Relaxed structures from a DFT study of the In vacancy at the perfect screw dislocation in InP (F-43m)

They can include metastable forms and reference structures, such as a clean host or a free molecule. Learned potentials proposed many of the starting structures, and made any amorphous part.

The defect in the dipole's cell (In287P288, charge +1), relaxed in r2SCAN:
575
Lattice="22.1075 -20.4519 2.0873 21.4886 20.4519 -2.0897 0 0 16.707" pbc="T T T"
In 31.327 10.643 -1.002
P 14.398 9.723 -0.814
P 28.901 9.848 -0.781
In 14.391 7.164 -0.72
In 16.81 10.579 -0.65
P 19.252 6.374 -0.556
P 26.487 6.448 -0.609
P 21.652 9.805 -0.573
In 24.06 10.681 -0.61
P 16.817 13.137 -0.613
In 26.466 14.109 -0.625
In 21.658 7.249 -0.532
P 24.055 13.238 -0.531
In 19.22 14.02 -0.508
P 19.194 16.574 -0.334
In 21.592 17.461 -0.308
P 21.486 20.005 0.006
P 39.915 -0.484 0.12
In 42.317 0.41 0.084
In 6.018 0.497 0.118
In 31.106 0.625 0.18
In 14.706 -3.075 0.412
In 29.122 -2.944 0.407
P 5.913 3.038 0.424
In 37.407 3.74 0.482
P 12.354 -4.046 0.743
P 35.006 2.793 0.664
In 8.323 3.849 0.679
P 31.627 -7.24 0.822
In 12.292 -6.565 0.829
P 8.327 6.419 0.778
In 32.56 7.216 0.947
P 10.75 9.782 1
P 32.555 9.777 1.05
In 34.061 -6.5 1.145
P 34.081 -3.912 1.129
In 10.746 7.212 1.119
P 9.845 -7.25 1.199
In 13.174 10.588 1.237
In 30.089 3.966 1.327
P 30.119 6.49 1.273
In 27.697 10.7 1.339
P 13.229 2.891 1.37
P 15.615 6.341 1.406
P 27.702 13.263 1.428
P 11.151 -0.611 1.521
In 18.027 7.2 1.516
In 25.278 7.29 1.488
P 18.023 9.758 1.457
P 25.281 9.846 1.468
In 20.431 10.632 1.518
In 15.599 13.982 1.459
In 7.344 -2.876 1.576
P 27.71 3.05 1.596
In 15.626 3.78 1.569
P 22.875 6.409 1.564
P 20.422 13.189 1.582
In 22.829 14.065 1.578
P 4.946 -3.784 1.659
In 36.446 -3.015 1.668
P 20.495 2.966 1.722
In 22.889 3.855 1.713
P 22.792 16.618 1.765
In 27.714 0.507 1.916
In 13.462 0.383 1.998
In 20.605 0.423 2.049
P 18.213 -0.466 2.102
P 25.363 -0.404 2.052
In 2.377 0.457 2.102
P 36.039 -0.526 2.231
P 7.233 -0.355 2.185
In 38.543 0.35 2.206
P 20.785 -17.491 2.437
In 23.191 -16.605 2.433
P 23.121 -3.829 2.378
In 18.29 -3.016 2.379
In 25.52 -2.937 2.427
P 15.892 -3.897 2.526
In 4.714 3.881 2.529
P 23.171 -14.048 2.576
In 18.322 -13.267 2.623
In 25.579 -13.18 2.648
In 20.735 -9.825 2.618
P 20.736 -7.265 2.556
In 23.142 -6.384 2.56
P 30.395 -3.788 2.631
P 38.605 2.9 2.552
P 15.908 -14.151 2.733
P 18.326 -10.706 2.677
P 25.581 -10.616 2.666
P 27.982 -7.186 2.695
In 15.899 -6.453 2.67
In 11.041 -3.018 2.701
In 27.988 -9.751 2.802
P 9.551 3.127 2.839
In 33.736 3.649 2.828
In 13.489 -9.866 2.901
P 13.495 -7.311 2.932
In 30.4 -6.392 2.869
P 31.298 0.596 3.046
P 33.74 6.238 2.974
In 9.483 0.59 3.092
In 32.827 -3.482 3.228
In 31.336 10.664 3.172
P 35.29 -7.299 3.276
In 8.632 -6.331 3.33
P 31.279 2.814 3.312
P 11.983 6.352 3.258
In 11.987 3.777 3.384
In 28.907 7.287 3.401
P 14.384 9.77 3.369
P 28.913 9.843 3.406
P 8.668 -3.756 3.527
In 14.393 7.203 3.462
In 16.805 10.602 3.531
In 26.463 14.099 3.545
P 19.244 6.357 3.622
P 26.495 6.445 3.571
In 21.649 7.24 3.645
P 21.648 9.796 3.604
In 24.056 10.672 3.57
P 16.795 13.161 3.571
P 24.053 13.228 3.645
P 37.704 -3.914 3.701
P 16.852 2.92 3.705
In 26.505 3.895 3.685
In 19.205 14.032 3.675
In 3.705 -2.948 3.794
P 24.116 3.009 3.814
In 19.26 3.8 3.782
In 40.101 -3.021 3.856
P 29.304 -0.181 3.86
P 19.169 16.588 3.86
In 21.571 17.475 3.878
P 21.833 -0.439 4.148
In 16.901 0.382 4.125
In 24.209 0.467 4.132
P 14.462 -0.488 4.244
P 39.978 -0.475 4.152
P 3.528 -0.414 4.182
In 42.375 0.422 4.189
P 21.447 20.02 4.192
In 5.902 0.458 4.26
In 21.907 -2.986 4.446
P 24.419 -17.449 4.498
In 19.541 -16.666 4.547
P 19.51 -3.877 4.473
P 26.841 -3.697 4.545
In 19.521 -6.433 4.641
In 14.638 -3.034 4.586
In 29.267 -2.775 4.648
P 5.94 3.023 4.601
P 19.538 -14.103 4.696
P 26.803 -14.013 4.739
In 21.951 -13.21 4.669
P 21.964 -10.646 4.707
In 24.376 -9.756 4.742
P 17.117 -7.319 4.741
P 24.397 -7.186 4.663
In 34.972 0.364 4.672
In 37.377 3.739 4.687
In 17.106 -9.879 4.779
In 26.809 -6.282 4.758
In 14.674 -13.336 4.858
In 29.211 -13.159 4.919
P 14.699 -10.771 4.942
P 29.216 -10.597 4.905
P 12.198 -3.78 4.891
P 34.921 2.905 4.937
In 8.324 3.971 4.899
P 31.646 -7.217 5.006
In 12.236 -6.374 4.996
P 8.317 6.507 4.966
In 31.638 -9.79 5.133
In 32.549 7.184 5.109
P 10.752 9.81 5.177
P 32.549 9.752 5.209
In 34.082 -6.466 5.346
In 10.755 7.241 5.291
P 9.838 -7.221 5.378
P 34.105 -3.883 5.381
P 30.151 6.322 5.409
In 13.163 10.643 5.427
In 30.155 3.739 5.542
In 27.686 10.7 5.509
P 13.211 2.828 5.58
P 15.609 6.318 5.573
P 18.022 9.755 5.627
P 25.277 9.834 5.645
P 27.682 13.254 5.607
In 7.367 -2.92 5.726
P 22.871 6.409 5.74
In 18.02 7.194 5.69
In 25.275 7.278 5.667
In 20.43 10.632 5.692
In 15.589 13.999 5.66
In 22.833 14.072 5.75
P 4.954 -3.8 5.828
In 36.537 -3.055 5.794
P 27.719 3.042 5.782
In 15.611 3.751 5.754
P 20.426 13.191 5.752
P 20.499 2.966 5.892
In 22.895 3.858 5.883
P 22.805 16.627 5.93
In 9.458 0.555 6.045
In 27.962 0.529 6.078
P 18.206 -0.481 6.194
P 25.533 -0.377 6.187
In 20.588 0.419 6.181
P 7.118 -0.413 6.311
In 38.896 0.399 6.309
In 2.358 0.457 6.314
P 36.571 -0.563 6.369
In 13.356 0.345 6.43
In 18.275 -3.025 6.532
P 20.791 -17.487 6.6
In 23.195 -16.601 6.596
P 23.154 -3.813 6.553
In 25.558 -2.916 6.595
P 23.182 -14.043 6.744
P 20.748 -7.257 6.736
In 23.156 -6.373 6.734
P 15.879 -3.913 6.654
P 38.661 2.924 6.714
In 4.709 3.881 6.677
In 18.313 -13.264 6.8
In 25.591 -13.163 6.82
P 25.596 -10.601 6.838
In 20.738 -9.818 6.794
In 15.893 -6.468 6.824
P 30.488 -3.713 6.819
P 15.897 -14.147 6.93
P 18.327 -10.701 6.86
P 28.022 -7.163 6.867
In 13.479 -9.878 7.031
In 28.007 -9.733 6.968
P 13.481 -7.318 7.023
In 30.434 -6.292 7.038
P 33.141 -0.376 6.979
P 9.54 2.993 6.966
In 11.044 -3.128 7.133
In 33.718 3.81 7.143
P 33.767 6.37 7.179
In 31.326 10.634 7.339
In 32.883 -2.864 7.392
P 11.969 6.348 7.425
P 35.262 -7.233 7.505
In 8.61 -6.352 7.519
In 11.939 3.779 7.533
In 28.919 7.25 7.511
P 14.393 9.745 7.517
P 28.909 9.81 7.549
P 11.151 -0.611 7.611
In 14.388 7.182 7.623
P 8.616 -3.794 7.74
P 31.335 3.001 7.665
P 26.503 6.423 7.737
In 16.806 10.592 7.704
In 24.061 10.68 7.744
P 16.806 13.149 7.745
In 26.465 14.109 7.726
P 19.254 6.375 7.797
In 21.659 7.25 7.824
P 21.653 9.806 7.782
P 24.054 13.238 7.823
In 19.21 14.026 7.848
P 37.657 -3.905 7.93
P 16.887 2.931 7.882
In 26.513 3.872 7.893
In 3.72 -2.935 7.962
P 24.114 3.002 7.982
In 19.281 3.823 7.953
P 19.182 16.579 8.024
In 21.582 17.466 8.047
In 40.057 -3.017 8.054
In 24.22 0.456 8.233
P 21.815 -0.429 8.292
P 29.026 -0.381 8.254
In 17.105 0.404 8.293
P 14.773 -0.534 8.393
P 39.977 -0.476 8.425
P 3.612 -0.396 8.357
In 35.138 0.327 8.395
In 42.364 0.419 8.413
P 21.484 20.01 8.365
In 6.015 0.499 8.471
P 19.496 -3.859 8.639
In 21.899 -2.975 8.604
In 31.395 0.551 8.578
P 24.411 -17.444 8.671
In 19.573 -16.631 8.716
P 26.778 -3.784 8.731
In 21.965 -13.206 8.838
P 24.377 -7.215 8.838
In 19.518 -6.416 8.812
In 14.704 -3.076 8.761
In 29.184 -2.895 8.825
P 5.913 3.04 8.774
P 19.555 -14.08 8.866
P 26.805 -14.01 8.913
P 21.964 -10.648 8.879
In 24.373 -9.774 8.917
P 17.11 -7.287 8.917
In 26.785 -6.34 8.929
In 37.415 3.769 8.853
In 14.696 -13.253 9.047
In 17.111 -9.846 8.956
In 8.322 3.852 9.03
In 29.207 -13.135 9.125
P 14.694 -10.69 9.119
P 29.217 -10.575 9.09
P 12.352 -4.049 9.092
P 35.024 2.861 9.073
P 8.327 6.421 9.126
P 31.638 -7.187 9.18
In 12.29 -6.568 9.177
In 31.641 -9.763 9.311
In 32.556 7.252 9.311
P 10.749 9.785 9.344
P 32.556 9.809 9.403
P 9.843 -7.258 9.544
In 34.023 -6.308 9.549
In 10.745 7.216 9.467
P 33.985 -3.71 9.631
P 30.118 6.514 9.621
In 13.171 10.601 9.569
P 13.228 2.89 9.72
In 30.115 3.988 9.709
P 15.616 6.339 9.743
In 27.706 10.685 9.672
In 25.29 7.281 9.832
P 18.022 9.761 9.807
P 25.287 9.838 9.814
P 27.705 13.252 9.77
In 15.585 13.999 9.82
In 7.341 -2.877 9.929
P 11.149 -0.613 9.874
In 15.626 3.779 9.915
P 22.883 6.404 9.912
In 18.025 7.202 9.867
In 20.429 10.634 9.87
P 20.42 13.191 9.934
In 22.826 14.067 9.93
P 4.943 -3.784 10.013
In 36.428 -3.028 10.017
P 27.74 3.028 9.973
P 20.5 2.965 10.069
In 22.898 3.848 10.06
P 22.786 16.619 10.118
In 27.73 0.467 10.28
P 18.22 -0.464 10.445
P 25.36 -0.41 10.379
In 13.461 0.381 10.35
In 20.614 0.422 10.38
P 36.285 -0.498 10.507
P 7.225 -0.356 10.54
In 38.706 0.396 10.518
In 2.376 0.456 10.459
P 23.112 -3.832 10.72
In 18.294 -3.012 10.723
P 20.797 -17.483 10.776
In 23.201 -16.598 10.777
In 25.51 -2.946 10.762
P 23.178 -14.042 10.922
P 20.736 -7.261 10.905
In 23.142 -6.386 10.904
P 15.895 -3.889 10.874
P 38.658 2.935 10.898
In 4.712 3.876 10.88
In 18.336 -13.25 10.975
In 25.587 -13.173 10.996
P 18.334 -10.691 11.028
P 25.591 -10.611 11.017
In 20.742 -9.819 10.967
In 15.902 -6.444 11.018
P 30.469 -3.74 11.021
P 15.927 -14.121 11.091
P 28.01 -7.172 11.053
In 11.042 -3.02 11.053
In 27.998 -9.735 11.153
In 30.427 -6.317 11.23
P 9.546 3.123 11.191
In 33.791 3.798 11.235
In 13.493 -9.848 11.253
P 13.498 -7.295 11.281
P 33.786 6.362 11.341
In 9.478 0.587 11.444
In 31.293 0.608 11.518
In 31.336 10.681 11.529
P 35.285 -7.29 11.601
P 11.981 6.345 11.606
In 8.634 -6.334 11.678
In 11.984 3.772 11.734
In 28.903 7.31 11.749
P 14.39 9.749 11.693
In 32.831 -2.964 11.839
P 31.349 3.145 11.766
In 14.395 7.187 11.802
P 28.912 9.864 11.756
P 8.668 -3.759 11.877
P 26.498 6.446 11.923
In 16.801 10.602 11.881
In 24.061 10.669 11.915
P 16.796 13.162 11.92
In 26.469 14.091 11.891
In 26.509 3.893 12.037
P 19.246 6.355 11.97
In 21.653 7.236 11.992
P 21.651 9.794 11.953
P 24.056 13.225 11.992
In 19.204 14.034 12.028
P 37.685 -3.9 12.069
In 3.7 -2.949 12.148
P 16.852 2.921 12.054
In 19.261 3.797 12.129
In 40.082 -3.017 12.214
P 24.116 3.009 12.165
P 19.164 16.589 12.213
In 21.565 17.474 12.234
P 29.029 -0.348 12.373
P 39.994 -0.472 12.538
P 3.518 -0.416 12.544
P 21.817 -0.441 12.489
In 16.908 0.383 12.473
In 24.19 0.464 12.455
P 14.468 -0.485 12.595
In 42.384 0.419 12.562
In 5.894 0.453 12.618
P 21.432 20.017 12.574
In 35.231 0.388 12.718
P 24.417 -17.45 12.847
P 19.504 -3.871 12.823
In 21.9 -2.986 12.789
In 19.578 -16.643 12.895
P 26.733 -3.786 12.903
In 14.643 -3.03 12.938
P 19.556 -14.086 13.047
In 21.963 -13.209 13.02
P 24.36 -7.219 13.014
In 19.526 -6.424 12.99
In 29.12 -2.871 12.953
P 5.933 3.017 12.956
In 37.434 3.786 13.035
P 26.797 -14.02 13.091
P 21.957 -10.651 13.058
In 17.126 -9.851 13.131
In 24.366 -9.78 13.091
P 17.123 -7.297 13.092
In 26.766 -6.345 13.103
In 14.717 -13.27 13.213
P 12.202 -3.773 13.244
P 32.903 -0.578 13.168
P 35.031 2.909 13.249
In 29.206 -13.172 13.27
P 14.721 -10.718 13.296
P 29.208 -10.615 13.256
In 12.239 -6.365 13.35
In 8.318 3.959 13.253
P 8.309 6.493 13.32
P 31.638 -7.253 13.354
In 31.63 -9.815 13.481
In 32.549 7.225 13.47
P 10.751 9.782 13.527
In 10.75 7.218 13.644
P 32.552 9.786 13.573
P 9.84 -7.206 13.732
In 34.082 -6.556 13.701
P 34.151 -4.033 13.769
P 30.127 6.435 13.807
In 13.182 10.556 13.777
P 13.21 2.827 13.933
In 30.11 3.875 13.901
P 15.607 6.316 13.925
In 27.685 10.707 13.865
In 18.019 7.188 14.04
In 25.273 7.285 14.013
P 18.022 9.75 13.975
P 25.276 9.84 13.996
In 20.432 10.628 14.041
P 27.683 13.26 13.961
In 15.594 13.99 14.015
In 7.368 -2.924 14.078
P 27.707 3.054 14.147
In 15.612 3.748 14.106
P 22.87 6.408 14.091
P 20.43 13.187 14.101
In 22.838 14.067 14.099
P 4.956 -3.805 14.177
In 36.499 -3.077 14.183
P 20.493 2.965 14.244
In 22.888 3.855 14.232
P 22.81 16.623 14.28
In 27.792 0.518 14.405
In 9.457 0.55 14.397
P 18.206 -0.478 14.549
In 20.589 0.418 14.533
P 25.411 -0.394 14.565
P 36.539 -0.552 14.66
P 7.118 -0.417 14.665
In 38.876 0.39 14.693
In 2.346 0.451 14.681
In 13.36 0.344 14.783
P 23.111 -3.828 14.911
In 18.277 -3.022 14.888
In 25.504 -2.933 14.946
P 20.801 -17.487 14.955
In 23.201 -16.607 14.952
P 15.881 -3.906 15.009
In 4.704 3.871 15.036
P 23.179 -14.051 15.1
In 20.743 -9.816 15.149
P 20.735 -7.258 15.091
In 23.14 -6.384 15.086
P 30.386 -3.825 15.131
P 38.679 2.922 15.067
In 18.34 -13.244 15.154
In 25.585 -13.181 15.176
P 18.335 -10.687 15.214
P 25.577 -10.624 15.193
P 27.98 -7.217 15.219
In 15.898 -6.46 15.181
P 15.931 -14.11 15.279
In 27.989 -9.777 15.323
P 9.538 2.988 15.322
In 13.486 -9.859 15.389
P 13.484 -7.303 15.38
In 30.394 -6.385 15.381
P 32.909 -0.619 15.444
In 33.758 3.776 15.419
In 11.048 -3.127 15.488
P 33.767 6.341 15.514
In 32.8 -3.16 15.707
P 35.308 -7.346 15.824
P 11.968 6.341 15.783
In 8.612 -6.349 15.877
In 11.938 3.773 15.889
In 28.894 7.299 15.899
P 11.154 -0.61 15.965
P 31.334 3.022 15.982
P 8.618 -3.791 16.095
P 16.884 2.934 16.24
In 26.48 3.899 16.226
P 37.668 -3.907 16.295
In 3.724 -2.94 16.312
P 24.094 3.007 16.341
In 19.28 3.822 16.308
In 40.061 -3.017 16.411
P 28.859 -0.438 16.579
In 35.128 0.282 16.647
In 24.177 0.461 16.621
P 3.616 -0.401 16.712
P 21.786 -0.433 16.666
In 17.108 0.405 16.651
P 14.776 -0.533 16.75
P 24.405 -17.45 17.033
P 19.487 -3.863 17.001
In 21.888 -2.979 16.972
In 19.587 -16.635 17.073
P 26.725 -3.812 17.081
P 19.557 -14.084 17.225
In 21.964 -13.212 17.196
P 21.956 -10.656 17.237
P 24.353 -7.23 17.194
In 19.514 -6.42 17.171
P 26.796 -14.022 17.273
In 17.109 -9.851 17.312
In 24.363 -9.787 17.271
P 17.106 -7.291 17.274
In 26.757 -6.367 17.272
In 14.697 -13.261 17.39
P 29.204 -10.599 17.448
In 29.2 -13.156 17.483
P 14.692 -10.698 17.473
In 31.633 -9.812 17.664
